Relaxed point defects in NaMgSiTeSe2 (C2/m)

Each is one defect in a periodic cell, named by the atoms that it adds and removes. Nearby atoms may have rearranged, and its site needn't be the most stable one. Unless it was free, the lattice is the bulk crystal's, which may come from another functional.

Si in place of one Se atom (Mg8Na8Se15Si9Te8, charge +1, atomic moments summing to 0.3 μB), loosely relaxed in r2SCAN:
48
Lattice="-5.4668 -5.8176 7.4617 -5.4668 5.8176 7.4617 -8.2674 -5.8176 -7.9295" pbc="T T T"
Si -8.488 -5.65 -6.684
Si -6.65 -4.717 -5.654
Na -9.348 -3.515 -4.126
Te -8.032 -5.806 -2.266
Se -11.467 -7.783 -1.976
Se -11.48 -3.858 -1.968
Se -7.991 -1.928 -1.914
Si -10.386 -5.818 -1.493
Mg -10.242 -1.969 -0.34
Mg -6.872 -3.798 -0.244
Mg -3.452 -2.037 -0.142
Si -10.261 -5.826 0.78
Si -6.735 -0.006 0.898
Se -9.165 -7.751 1.309
Se -9.196 -3.884 1.311
Se -5.713 -1.966 1.428
Te -12.678 -5.851 1.486
Se -12.338 -1.37 1.557
Te -9.074 -0.01 1.703
Te -2.56 -0.052 1.947
Na -14.758 -2.31 3.325
Na -11.32 -3.532 3.441
Na -11.292 -8.088 3.471
Na -7.894 -2.472 3.537
Na -7.902 2.446 3.531
Na -4.424 -3.519 3.665
Te -16.891 -5.81 5.2
Te -6.642 0.002 5.235
Te -9.982 -5.824 5.275
Se -13.442 -3.886 5.546
Se -10.066 -1.935 5.642
Se -10.055 1.933 5.659
Se -6.602 -3.885 5.816
Se -6.585 3.883 5.843
Si -12.348 -5.821 6.076
Si -8.981 -0.005 6.155
Mg -15.661 -3.826 7.109
Mg -12.322 -2.023 7.223
Mg -5.583 -1.8 7.22
Mg -8.939 -3.804 7.308
Mg -5.576 1.802 7.252
Si -8.819 -0.013 8.444
Se -11.181 -3.859 8.887
Se -7.713 -1.956 8.944
Se -7.706 1.913 8.965
Te -11.189 -0.003 9.249
Na -9.913 -2.314 11.132
Si -10.996 0.004 13.894

Si in place of one Se atom (Mg8Na8Se15Si9Te8, charge -1, atomic moments summing to 0.4 μB), relaxed in r2SCAN:
48
Lattice="-5.4668 -5.8176 7.4617 -5.4668 5.8176 7.4617 -8.2674 -5.8176 -7.9295" pbc="T T T"
Si -8.179 -5.741 -6.721
Na -9.215 -3.532 -4.144
Te -7.929 -5.826 -2.246
Se -11.408 -7.699 -2.133
Se -11.398 -3.87 -2.04
Se -8.036 -1.92 -1.865
Si -10.316 -5.804 -1.514
Mg -13.602 -7.956 -0.465
Mg -10.341 -1.981 -0.333
Mg -6.87 -3.796 -0.228
Mg -3.404 -2.022 -0.084
Si -10.245 -5.817 0.776
Si -6.853 0 0.942
Se -12.635 -1.988 1.168
Se -9.136 -7.72 1.316
Se -9.165 -3.877 1.314
Si -12.443 -9.734 1.394
Te -12.626 -5.827 1.517
Se -5.752 -1.94 1.45
Te -9.23 0.018 1.718
Te -2.369 -0.035 1.864
Na -14.73 -2.304 3.283
Na -11.343 -3.467 3.417
Na -11.328 -8.116 3.512
Na -7.884 -2.353 3.568
Na -7.904 2.334 3.561
Na -4.458 -3.525 3.665
Te -16.899 -5.855 5.05
Te -10.046 -5.812 5.327
Te -6.567 -0.023 5.412
Se -13.508 -3.879 5.573
Se -10.03 -1.948 5.69
Se -10.018 1.931 5.717
Se -6.596 -3.905 5.797
Se -6.626 3.865 5.785
Si -12.417 -5.806 6.117
Si -8.929 -0.015 6.217
Mg -15.888 -3.745 7.083
Mg -12.348 -2.016 7.233
Mg -8.879 -3.826 7.368
Mg -5.468 2.002 7.421
Si -8.828 -0.035 8.502
Se -11.218 -3.88 8.909
Se -7.733 -1.969 9.021
Se -7.742 1.894 9.032
Te -11.211 -0.012 9.264
Na -9.91 -2.366 11.139
Si -10.983 -0.031 13.844

Te in place of one Na atom (Mg8Na7Se16Si8Te9, charge +1), relaxed in r2SCAN:
48
Lattice="-5.4668 -5.8176 7.4617 -5.4668 5.8176 7.4617 -8.2674 -5.8176 -7.9295" pbc="T T T"
Si -8.012 -5.763 -6.838
Te -9.272 -3.448 -4.13
Te -8.266 -5.496 -2.476
Se -11.456 -7.739 -2.107
Se -11.753 -3.902 -1.762
Se -7.998 -1.878 -1.774
Si -10.566 -5.773 -1.437
Mg -13.682 -7.85 -0.511
Mg -3.579 -2.173 -0.366
Mg -13.852 -3.85 -0.291
Mg -10.356 -2.031 -0.313
Mg -6.857 -3.772 -0.151
Si -10.262 -5.849 0.827
Se -12.28 -9.715 0.934
Si -6.76 -0.017 0.943
Se -9.127 -7.777 1.249
Se -9.168 -3.904 1.322
Se -12.589 -1.915 1.285
Se -5.619 -1.929 1.423
Te -12.627 -5.883 1.676
Te -9.123 -0.009 1.686
Te -2.043 0.341 2.13
Na -14.752 -2.337 3.319
Na -11.481 -8.296 3.352
Na -11.273 -3.505 3.402
Na -7.875 2.377 3.549
Na -7.881 -2.35 3.558
Na -4.497 -3.509 3.693
Te -16.865 -5.9 4.974
Te -9.957 -5.837 5.305
Te -6.632 -0.017 5.404
Se -13.363 -3.792 5.571
Se -10.177 1.851 5.558
Se -10.147 -1.928 5.671
Se -6.589 -3.909 5.778
Se -6.637 3.859 5.853
Si -12.314 -5.759 6.113
Si -8.997 -0.017 6.145
Mg -15.646 -3.851 6.927
Mg -8.903 -3.768 7.247
Mg -12.183 -2.17 7.466
Si -8.917 0.056 8.437
Se -7.766 -1.872 8.876
Se -11.049 -3.968 8.999
Se -7.866 2.018 8.992
Te -11.275 -0.016 9.255
Na -9.738 -2.475 11.205
Si -10.967 -0.035 13.748

Te in place of one Na atom (Mg8Na7Se16Si8Te9, charge +3), loosely relaxed in r2SCAN:
48
Lattice="-5.4668 -5.8176 7.4617 -5.4668 5.8176 7.4617 -8.2674 -5.8176 -7.9295" pbc="T T T"
Si -8.174 -5.917 -6.734
Te -9.277 -3.767 -4.123
Te -8.061 -5.785 -2.583
Se -11.34 -3.931 -2.211
Se -11.466 -7.85 -2.006
Se -7.97 -1.886 -1.878
Si -10.393 -5.925 -1.55
Mg -3.629 -2.164 -0.373
Mg -10.276 -1.946 -0.331
Mg -6.813 -3.734 -0.171
Si -10.221 -5.795 0.728
Si -6.801 -0.011 0.935
Se -9.15 -3.862 1.227
Se -12.593 -2.04 1.184
Se -9.147 -7.73 1.278
Se -12.659 -9.758 1.365
Se -5.658 -1.911 1.44
Te -12.615 -5.801 1.47
Te -9.186 0.024 1.68
Te -2.236 0.068 2.233
Na -14.763 -2.69 3.323
Na -11.251 -8 3.432
Na -11.255 -3.49 3.405
Na -7.887 -2.351 3.559
Na -7.9 2.325 3.558
Na -4.543 -3.491 3.711
Te -16.9 -5.823 5.173
Te -9.945 -5.793 5.323
Te -6.595 0.016 5.443
Se -13.364 -3.784 5.611
Se -10.165 1.841 5.557
Se -10.12 -1.913 5.675
Se -6.649 3.902 5.841
Se -6.626 -3.861 5.889
Si -12.311 -5.756 6.099
Si -8.98 -0.012 6.188
Mg -15.612 -3.805 7.082
Mg -8.965 -3.731 7.295
Mg -12.16 -2.167 7.495
Mg -5.5 -1.959 7.467
Mg -5.684 2.016 7.52
Si -8.945 0.052 8.485
Se -11.084 -3.98 9.029
Se -7.815 -1.885 9.012
Se -7.907 2.031 8.981
Te -11.312 0.023 9.257
Na -10.014 -2.191 11.159
Si -11.029 0.016 13.844

Te in place of one Na atom (Mg8Na7Se16Si8Te9, charge -1), loosely relaxed in r2SCAN:
48
Lattice="-5.4668 -5.8176 7.4617 -5.4668 5.8176 7.4617 -8.2674 -5.8176 -7.9295" pbc="T T T"
Si -8.259 -5.796 -6.764
Te -7.952 -5.811 -2.245
Se -11.387 -7.734 -2.06
Se -11.551 -3.929 -1.826
Se -8.087 -1.969 -1.7
Si -10.325 -5.791 -1.465
Mg -13.634 -7.863 -0.559
Mg -13.722 -3.873 -0.338
Mg -10.396 -2.025 -0.262
Mg -6.837 -3.906 -0.167
Mg -3.373 -2.01 -0.085
Si -10.193 -5.839 0.808
Si -6.813 -0.017 0.939
Se -12.517 -9.736 1.052
Se -9.146 -7.801 1.312
Se -12.645 -1.919 1.282
Se -9.105 -3.901 1.352
Se -5.707 -1.956 1.442
Te -12.523 -5.86 1.63
Te -9.181 0.001 1.729
Te -2.374 -0.006 1.91
Te -14.868 -7.984 3.236
Na -14.748 -2.288 3.336
Na -11.314 -3.525 3.422
Na -11.724 -8.502 3.482
Na -7.88 -2.342 3.558
Na -7.896 2.438 3.56
Na -4.454 -3.536 3.693
Te -16.96 -5.807 5.144
Te -10.053 -5.899 5.272
Te -6.584 -0.003 5.37
Se -13.477 -3.924 5.534
Se -10.073 -1.948 5.647
Se -6.657 -3.929 5.748
Se -10.044 1.94 5.679
Se -6.585 3.822 5.823
Si -12.4 -5.837 6.115
Si -8.959 -0.012 6.141
Mg -15.776 -3.85 7.06
Mg -8.967 -3.959 7.246
Mg -12.394 -2.012 7.195
Si -8.857 -0.012 8.425
Se -7.715 -1.991 8.71
Se -11.192 -3.887 8.874
Se -7.76 1.878 9.039
Te -11.182 -0.078 9.298
Na -9.663 -2.619 11.188
Si -11.036 -0.025 13.818

Te in place of one Na atom (Mg8Na7Se16Si8Te9, charge -3), loosely relaxed in r2SCAN:
48
Lattice="-5.4668 -5.8176 7.4617 -5.4668 5.8176 7.4617 -8.2674 -5.8176 -7.9295" pbc="T T T"
Si -8.434 -5.617 -6.503
Te -9.331 -4.452 -4.123
Se -11.348 -7.564 -2.189
Si -10.128 -5.596 -1.791
Se -8.086 -1.903 -1.845
Te -7.577 -6.088 -1.738
Se -11.548 -3.694 -1.704
Mg -3.35 -2.153 -0.45
Mg -13.742 -3.685 -0.316
Mg -6.936 -3.795 -0.2
Mg -10.324 -1.902 -0.233
Si -10.269 -5.769 0.571
Se -12.478 -9.549 0.902
Si -6.832 -0.031 0.96
Se -9.328 -7.738 1.344
Se -12.692 -1.763 1.35
Se -9.19 -3.878 1.357
Se -5.818 -2.015 1.445
Te -2.72 -0.266 1.361
Te -12.635 -5.757 1.455
Te -9.197 0.051 1.756
Na -14.746 -1.965 3.321
Na -11.818 -8.326 3.375
Na -11.38 -3.496 3.405
Na -7.893 2.518 3.546
Na -7.879 -2.355 3.558
Na -4.378 -3.479 3.691
Te -10.116 -5.877 5.15
Te -16.859 -5.75 5.172
Te -6.555 0.043 5.363
Se -13.43 -3.879 5.601
Se -10.034 1.887 5.557
Se -9.936 -2.017 5.655
Se -6.433 3.9 5.735
Se -6.566 -3.875 5.751
Si -12.399 -5.84 6.134
Si -8.923 -0.036 6.147
Mg -15.771 -3.668 6.93
Mg -8.825 -3.791 7.301
Mg -5.429 -1.916 7.354
Mg -12.403 -2.151 7.539
Si -8.824 -0.025 8.434
Se -11.193 -3.924 9.013
Se -7.677 -1.908 8.955
Se -7.794 1.936 8.966
Te -11.114 -0.043 9.401
Na -9.43 -2.507 11.198
Si -10.958 0.046 13.987

Te in place of one Na atom (Mg8Na7Se16Si8Te9, charge +2, atomic moments summing to 0.6 μB), loosely relaxed in r2SCAN:
48
Lattice="-5.4668 -5.8176 7.4617 -5.4668 5.8176 7.4617 -8.2674 -5.8176 -7.9295" pbc="T T T"
Si -8.074 -5.82 -6.804
Te -9.279 -3.598 -4.131
Te -8.176 -5.616 -2.523
Se -11.451 -7.779 -2.06
Se -11.588 -3.882 -1.922
Se -7.983 -1.887 -1.833
Si -10.494 -5.822 -1.482
Mg -3.597 -2.179 -0.374
Mg -10.311 -1.993 -0.309
Mg -6.831 -3.759 -0.163
Si -10.23 -5.82 0.789
Si -6.776 -0.023 0.931
Se -12.435 -9.707 1.098
Se -12.591 -1.964 1.234
Se -9.124 -7.752 1.268
Se -9.146 -3.884 1.289
Se -5.634 -1.93 1.424
Te -12.614 -5.832 1.573
Te -9.149 -0.005 1.68
Te -2.126 0.224 2.162
Na -14.752 -2.497 3.314
Na -11.329 -8.126 3.398
Na -11.272 -3.495 3.409
Na -7.887 2.344 3.549
Na -7.88 -2.352 3.559
Na -4.5 -3.503 3.689
Te -16.881 -5.851 5.072
Te -9.956 -5.822 5.302
Te -6.608 -0.007 5.414
Se -13.385 -3.791 5.599
Se -10.166 1.837 5.557
Se -10.13 -1.928 5.673
Se -6.609 -3.884 5.815
Se -6.644 3.885 5.83
Si -12.317 -5.755 6.098
Si -8.981 -0.023 6.163
Mg -15.662 -3.817 7.043
Mg -8.928 -3.758 7.263
Mg -5.451 -1.996 7.424
Mg -12.165 -2.178 7.476
Mg -5.575 2.003 7.515
Si -8.91 0.059 8.456
Se -7.782 -1.885 8.94
Se -11.062 -3.983 9.007
Se -7.846 2.022 8.962
Te -11.273 -0.001 9.254
Na -9.9 -2.31 11.17
Si -11 -0.006 13.778

Te in place of one Na atom (Mg8Na7Se16Si8Te9, charge -2, atomic moments summing to 0.6 μB), loosely relaxed in r2SCAN:
48
Lattice="-5.4668 -5.8176 7.4617 -5.4668 5.8176 7.4617 -8.2674 -5.8176 -7.9295" pbc="T T T"
Si -8.339 -5.675 -6.62
Te -9.333 -4.767 -4.143
Se -11.365 -7.627 -2.139
Se -8.074 -1.901 -1.854
Te -7.644 -5.924 -1.745
Si -10.222 -5.669 -1.672
Se -11.542 -3.745 -1.749
Mg -13.754 -3.731 -0.352
Mg -3.401 -2.116 -0.376
Mg -10.321 -1.931 -0.258
Mg -6.919 -3.737 -0.139
Si -10.29 -5.784 0.667
Se -12.472 -9.588 0.95
Si -6.825 -0.001 0.935
Se -9.283 -7.74 1.341
Se -12.682 -1.818 1.301
Se -9.207 -3.869 1.376
Se -5.759 -1.958 1.44
Te -2.654 -0.101 1.362
Te -12.657 -5.777 1.519
Te -9.19 0.044 1.721
Na -14.744 -2.131 3.323
Na -11.715 -8.267 3.384
Na -11.36 -3.49 3.405
Na -7.874 -2.331 3.553
Na -7.888 2.5 3.551
Na -4.402 -3.491 3.682
Te -16.839 -5.772 5.124
Te -10.095 -5.862 5.174
Te -6.564 0.04 5.388
Se -13.431 -3.855 5.58
Se -10.033 1.915 5.587
Se -6.547 -3.857 5.735
Se -9.997 -1.959 5.654
Se -6.482 3.903 5.75
Si -12.397 -5.826 6.107
Si -8.933 -0.003 6.168
Mg -15.753 -3.721 6.972
Mg -8.841 -3.722 7.243
Mg -5.429 -1.941 7.385
Mg -12.364 -2.108 7.468
Si -8.832 -0.005 8.457
Se -11.2 -3.893 8.977
Se -7.691 -1.896 8.966
Se -7.794 1.966 8.98
Te -11.139 -0.03 9.381
Na -9.512 -2.451 11.192
Si -10.94 0.039 13.895

Te in place of one Na atom (Mg8Na7Se16Si8Te9, charge -4, atomic moments summing to 0.5 μB), relaxed in r2SCAN:
48
Lattice="-5.4668 -5.8176 7.4617 -5.4668 5.8176 7.4617 -8.2674 -5.8176 -7.9295" pbc="T T T"
Si -8.456 -5.525 -6.517
Te -9.317 -4.506 -4.141
Se -11.329 -7.531 -2.179
Se -8.138 -1.924 -1.863
Si -10.114 -5.532 -1.77
Te -7.511 -6.13 -1.734
Se -11.668 -3.676 -1.682
Mg -13.625 -7.737 -0.552
Mg -3.372 -2.171 -0.48
Mg -13.774 -3.617 -0.266
Mg -10.4 -1.901 -0.255
Mg -6.992 -3.827 -0.232
Si -10.258 -5.755 0.586
Se -12.34 -9.521 0.867
Si -6.844 -0.069 0.95
Te -2.796 -0.324 1.345
Se -9.272 -7.698 1.383
Se -9.21 -3.848 1.358
Se -5.882 -2.081 1.43
Se -12.712 -1.707 1.353
Te -12.628 -5.74 1.49
Te -9.203 0.049 1.733
Na -14.758 -1.877 3.312
Na -11.846 -8.337 3.368
Na -11.39 -3.44 3.396
Na -7.881 -2.351 3.557
Na -7.886 2.479 3.554
Na -4.364 -3.44 3.691
Te -10.156 -5.924 5.113
Te -16.867 -5.734 5.143
Te -6.545 0.04 5.376
Se -13.409 -3.889 5.593
Se -10.026 1.846 5.551
Se -6.553 -3.843 5.747
Se -9.882 -2.076 5.675
Se -6.479 3.938 5.715
Si -12.423 -5.876 6.123
Si -8.907 -0.071 6.155
Mg -15.718 -3.613 6.892
Mg -8.772 -3.824 7.339
Mg -12.381 -2.156 7.566
Si -8.804 -0.062 8.443
Se -11.205 -3.961 9.017
Se -7.633 -1.933 8.977
Se -7.808 1.918 8.969
Te -11.083 -0.083 9.433
Na -9.408 -2.511 11.209
Si -10.969 0.068 13.979

Te in place of one Mg atom (Mg7Na8Se16Si8Te9, charge +2), relaxed in r2SCAN:
48
Lattice="-5.4668 -5.8176 7.4617 -5.4668 5.8176 7.4617 -8.2674 -5.8176 -7.9295" pbc="T T T"
Si -8.25 -5.848 -6.783
Na -9.303 -3.481 -4.092
Te -7.956 -5.838 -2.305
Se -11.368 -7.764 -2.056
Se -11.45 -3.873 -2.024
Se -7.997 -1.945 -1.908
Si -10.318 -5.776 -1.528
Mg -10.274 -2.01 -0.362
Mg -6.864 -3.793 -0.237
Mg -3.454 -2.009 -0.104
Si -10.222 -5.827 0.754
Si -6.826 -0.014 0.907
Se -12.528 -9.77 1.239
Se -12.574 -1.929 1.211
Se -9.195 -7.768 1.295
Se -9.183 -3.898 1.327
Se -5.735 -1.946 1.441
Te -12.645 -5.77 1.534
Te -9.198 -0.012 1.687
Te -2.337 0.009 1.941
Na -14.675 -2.371 3.271
Na -11.317 -8.141 3.489
Na -11.258 -3.353 3.491
Na -7.887 -2.321 3.516
Na -7.946 2.457 3.496
Na -4.431 -3.486 3.623
Te -16.861 -5.813 5.05
Te -10.002 -5.832 5.297
Se -13.445 -3.894 5.528
Te -6.553 0.037 5.453
Se -10.004 -1.95 5.697
Se -10.008 1.923 5.667
Se -6.674 -3.953 5.76
Se -6.626 3.89 5.782
Si -12.371 -5.829 6.08
Si -8.974 -0.01 6.235
Mg -15.678 -3.879 7.09
Mg -12.334 -2.03 7.226
Mg -8.987 -3.877 7.362
Te -5.465 -1.951 7.459
Mg -5.465 2.107 7.459
Si -8.877 0.043 8.517
Se -11.221 -3.895 8.922
Se -7.823 -1.944 9.044
Se -7.741 1.942 9.016
Te -11.242 -0.014 9.291
Na -9.993 -2.373 11.189
Si -10.948 -0.031 13.776

Te in place of one Mg atom (Mg7Na8Se16Si8Te9, charge -2), loosely relaxed in r2SCAN:
48
Lattice="-5.4668 -5.8176 7.4617 -5.4668 5.8176 7.4617 -8.2674 -5.8176 -7.9295" pbc="T T T"
Si -8.168 -5.787 -6.738
Na -9.259 -3.46 -4.173
Se -11.191 -7.815 -2.175
Te -7.895 -5.794 -2.205
Se -11.41 -3.937 -1.986
Se -8.001 -1.953 -1.932
Si -10.309 -5.873 -1.484
Mg -10.3 -2.037 -0.394
Mg -13.688 -3.836 -0.159
Mg -6.828 -3.829 -0.245
Mg -3.419 -2.063 -0.027
Si -10.277 -5.844 0.82
Si -6.818 -0.014 0.839
Se -12.58 -9.706 1.228
Se -9.17 -7.789 1.274
Se -9.165 -3.887 1.256
Se -12.537 -1.921 1.279
Se -5.739 -1.95 1.4
Te -9.22 0.008 1.535
Te -12.487 -5.783 1.918
Te -2.288 -0.013 1.955
Na -14.644 -2.364 3.308
Na -11.329 -8.359 3.497
Na -11.241 -3.427 3.526
Na -7.901 -2.73 3.497
Na -7.991 2.977 3.671
Na -4.518 -3.433 3.796
Te -7.031 0.076 4.322
Te -16.903 -5.878 5.092
Te -9.952 -5.885 5.309
Se -13.438 -3.912 5.533
Se -6.725 -4.129 5.685
Se -9.927 -1.996 5.764
Se -9.967 1.913 5.795
Si -12.339 -5.852 6.018
Se -6.535 3.709 5.987
Si -8.757 -0.061 6.256
Te -6.067 -0.526 6.824
Mg -15.849 -3.8 7.074
Mg -12.286 -2.031 7.21
Mg -8.754 -3.76 7.452
Si -8.934 -0.037 8.577
Se -11.172 -3.911 8.818
Se -7.892 1.926 9.202
Se -8.024 -1.962 9.326
Te -11.348 0.009 9.266
Na -10.04 -2.532 11.243
Si -10.997 -0.072 13.83

Te in place of one Mg atom (Mg7Na8Se16Si8Te9, charge -4), loosely relaxed in r2SCAN:
48
Lattice="-5.4668 -5.8176 7.4617 -5.4668 5.8176 7.4617 -8.2674 -5.8176 -7.9295" pbc="T T T"
Si -8.171 -5.845 -6.764
Se -6.758 -4.52 -5.566
Na -9.22 -3.499 -4.262
Se -11.056 -7.548 -2.474
Te -7.791 -5.74 -2.117
Se -11.335 -3.803 -2.057
Se -8.11 -1.897 -1.848
Si -10.212 -5.72 -1.562
Mg -11.11 -9.226 -0.334
Mg -10.342 -1.936 -0.272
Mg -6.851 -3.73 -0.218
Mg -3.312 -1.989 -0.173
Si -10.303 -5.785 0.738
Si -6.799 0.009 0.948
Se -12.654 -2.095 1.139
Se -9.33 -7.805 1.226
Se -9.17 -3.874 1.329
Se -5.64 -1.912 1.421
Te -12.635 -5.764 1.576
Te -9.114 -0.048 1.811
Te -2.336 0.06 1.838
Na -14.535 -2.485 3.223
Na -11.438 -8.04 3.449
Na -11.239 -3.531 3.471
Na -7.769 -2.225 3.642
Na -7.912 2.571 3.615
Na -4.623 -3.41 3.892
Se -7.175 -4.791 4.821
Te -16.844 -5.676 5.239
Te -6.577 0.234 5.243
Te -10.095 -5.908 5.262
Se -13.418 -3.861 5.555
Se -9.873 -1.966 5.742
Se -10.011 1.957 5.714
Se -6.465 3.83 5.993
Si -12.414 -5.81 6.115
Si -8.842 0.039 6.222
Si -5.56 -5.38 6.362
Te -5.594 -2.855 7.075
Mg -12.292 -2.096 7.232
Mg -8.295 -3.588 7.292
Mg -5.477 1.904 7.43
Si -8.891 0.02 8.532
Se -11.174 -3.882 8.918
Te -11.318 0.04 9.086
Se -7.835 1.955 9.08
Se -8.056 -1.824 9.439
Na -10.109 -2.179 11.316

Te in place of one Mg atom (Mg7Na8Se16Si8Te9, charge -1, atomic moments summing to 0.6 μB), loosely relaxed in r2SCAN:
48
Lattice="-5.4668 -5.8176 7.4617 -5.4668 5.8176 7.4617 -8.2674 -5.8176 -7.9295" pbc="T T T"
Si -8.201 -5.814 -6.777
Na -9.256 -3.446 -4.189
Se -11.227 -7.782 -2.182
Te -7.94 -5.782 -2.196
Se -11.395 -3.888 -2.027
Se -8.007 -1.937 -1.898
Si -10.337 -5.839 -1.473
Mg -13.761 -3.655 -0.408
Mg -10.296 -2.013 -0.386
Mg -6.878 -3.804 -0.239
Mg -3.459 -2.002 -0.08
Si -10.242 -5.862 0.845
Si -6.844 -0.016 0.911
Se -12.564 -9.775 1.248
Se -12.573 -1.964 1.209
Se -9.133 -7.802 1.284
Se -9.172 -3.895 1.286
Se -5.742 -1.944 1.429
Te -9.226 -0.014 1.647
Te -2.314 -0.006 1.939
Te -12.392 -5.9 2.116
Na -14.665 -2.338 3.277
Na -11.293 -8.443 3.472
Na -11.303 -3.34 3.481
Na -7.917 -2.727 3.522
Na -7.906 2.476 3.505
Na -4.506 -3.467 3.744
Te -6.857 -0.148 4.825
Te -16.907 -5.856 5.064
Te -9.991 -5.836 5.345
Se -13.493 -3.916 5.559
Se -6.662 -3.994 5.743
Se -10.101 -1.982 5.716
Se -10.042 1.933 5.695
Se -6.638 3.818 5.818
Si -12.374 -5.828 6.084
Si -8.989 -0.039 6.134
Mg -15.861 -3.812 7.091
Mg -12.347 -2.041 7.229
Mg -8.828 -3.814 7.362
Te -5.516 -0.577 7.422
Si -8.877 0.002 8.457
Se -11.192 -3.917 8.897
Se -7.951 -1.937 9.144
Se -7.855 1.956 9.061
Te -11.274 0.028 9.188
Na -9.991 -2.366 11.186
Si -11.016 -0.024 13.785

Te in place of one Mg atom (Mg7Na8Se16Si8Te9, charge -3, atomic moments summing to 0.6 μB), loosely relaxed in r2SCAN:
48
Lattice="-5.4668 -5.8176 7.4617 -5.4668 5.8176 7.4617 -8.2674 -5.8176 -7.9295" pbc="T T T"
Si -8.177 -5.877 -6.737
Se -6.78 -4.392 -5.728
Na -9.222 -3.474 -4.219
Se -11.126 -7.575 -2.444
Te -7.817 -5.727 -2.196
Se -11.356 -3.809 -2.058
Se -8.08 -1.887 -1.872
Si -10.23 -5.732 -1.583
Mg -10.335 -1.958 -0.298
Mg -6.862 -3.739 -0.24
Mg -3.345 -1.981 -0.148
Si -10.294 -5.782 0.72
Si -6.795 0.026 0.936
Se -9.279 -7.776 1.224
Se -12.64 -2.096 1.175
Se -9.172 -3.861 1.306
Se -5.666 -1.903 1.415
Te -12.627 -5.782 1.554
Te -9.136 0.001 1.753
Te -2.326 0.047 1.882
Na -14.57 -2.481 3.243
Na -11.363 -8.024 3.464
Na -11.264 -3.536 3.467
Na -7.815 -2.165 3.568
Na -7.902 2.44 3.594
Na -4.549 -3.464 3.755
Se -7.079 -4.581 4.957
Te -16.87 -5.723 5.189
Te -10.076 -5.843 5.285
Te -6.572 0.14 5.336
Se -13.469 -3.851 5.583
Se -10.009 1.962 5.714
Se -9.899 -1.958 5.751
Se -6.5 3.849 5.958
Si -12.412 -5.793 6.11
Si -8.872 0.034 6.253
Si -5.546 -5.511 6.393
Mg -16.269 -3.518 6.997
Te -5.61 -2.921 7.248
Mg -12.294 -2.055 7.228
Mg -8.423 -3.586 7.409
Mg -5.473 1.915 7.438
Si -8.92 0.04 8.558
Se -11.153 -3.871 8.907
Te -11.348 0.055 9.111
Se -7.831 1.972 9.069
Se -8.068 -1.794 9.473
Na -10.127 -2.263 11.299

Te in place of one Mg atom (Mg7Na8Se16Si8Te9, charge -5, atomic moments summing to 0.5 μB), loosely relaxed in r2SCAN:
48
Lattice="-5.4668 -5.8176 7.4617 -5.4668 5.8176 7.4617 -8.2674 -5.8176 -7.9295" pbc="T T T"
Si -8.075 -5.713 -6.792
Se -6.663 -4.455 -5.359
Na -9.191 -3.491 -4.27
Se -11.091 -7.601 -2.391
Te -7.82 -5.744 -2.121
Se -11.341 -3.816 -2.075
Se -8.098 -1.885 -1.836
Si -10.235 -5.741 -1.554
Mg -10.385 -1.919 -0.298
Mg -11.237 -9.262 -0.207
Mg -6.843 -3.737 -0.227
Mg -3.285 -2.008 -0.135
Si -10.284 -5.775 0.744
Si -6.781 0.016 0.951
Se -9.301 -7.788 1.227
Se -12.624 -2.069 1.166
Se -9.168 -3.847 1.291
Se -5.615 -1.91 1.405
Te -12.617 -5.778 1.579
Te -9.095 -0.028 1.807
Te -2.291 0.034 1.858
Na -14.554 -2.395 3.222
Na -11.232 -3.513 3.439
Na -11.38 -7.956 3.501
Na -7.773 -2.182 3.604
Na -7.918 2.488 3.586
Na -4.628 -3.436 3.91
Se -7.184 -4.74 4.563
Te -10.051 -5.847 5.309
Te -16.899 -5.67 5.273
Te -6.55 0.183 5.253
Se -13.384 -3.853 5.53
Se -9.874 -1.967 5.725
Se -9.998 1.943 5.73
Se -6.556 3.742 5.903
Si -12.395 -5.797 6.123
Si -8.82 0.022 6.221
Si -5.721 -5.434 6.32
Te -5.679 -2.918 7.132
Mg -8.353 -3.719 7.224
Mg -12.285 -2.092 7.217
Mg -5.464 1.951 7.437
Si -8.867 -0.006 8.526
Se -11.161 -3.873 8.917
Te -11.298 0.025 9.04
Se -7.81 1.928 9.099
Se -8.09 -1.864 9.441
Na -10.117 -2.128 11.333

Te in place of one Si atom (Mg8Na8Se16Si7Te9, charge +2), relaxed in r2SCAN:
48
Lattice="-5.4668 -5.8176 7.4617 -5.4668 5.8176 7.4617 -8.2674 -5.8176 -7.9295" pbc="T T T"
Te -8.282 -5.83 -6.733
Na -9.287 -3.305 -4.081
Te -7.982 -5.827 -2.347
Se -11.442 -7.749 -2.007
Se -11.434 -3.88 -2.023
Se -7.971 -1.935 -1.887
Si -10.334 -5.814 -1.524
Mg -10.209 -2.089 -0.329
Mg -6.848 -3.843 -0.248
Mg -3.54 -2.077 -0.147
Si -10.211 -5.804 0.774
Si -6.852 -0.002 0.934
Se -12.527 -9.482 1.207
Se -12.59 -2.22 1.217
Se -9.14 -7.736 1.321
Se -9.092 -3.901 1.326
Se -5.739 -1.923 1.478
Te -12.564 -5.747 1.626
Te -9.246 -0.001 1.669
Te -2.602 -0.003 2.023
Na -14.759 -2.516 3.394
Na -11.248 -8.086 3.522
Na -11.231 -3.529 3.526
Na -7.907 -2.323 3.547
Na -7.916 2.331 3.528
Na -4.432 -3.421 3.64
Te -16.858 -5.825 5.094
Te -9.974 -5.821 5.375
Te -6.579 -0.011 5.388
Se -13.435 -3.888 5.573
Se -10.053 1.913 5.649
Se -10.059 -1.917 5.662
Se -6.621 -3.88 5.814
Se -6.632 3.891 5.789
Si -12.363 -5.821 6.115
Si -8.954 -0.003 6.194
Mg -15.67 -3.753 7.11
Mg -12.326 -1.981 7.223
Mg -9.006 -3.749 7.323
Mg -5.474 -1.897 7.415
Mg -5.498 1.899 7.361
Si -8.851 -0.004 8.481
Se -11.22 -3.891 8.938
Se -7.739 -1.94 8.97
Se -7.74 1.935 8.964
Te -11.212 0.004 9.284
Na -9.894 -2.393 11.097
Si -10.995 0.001 13.504
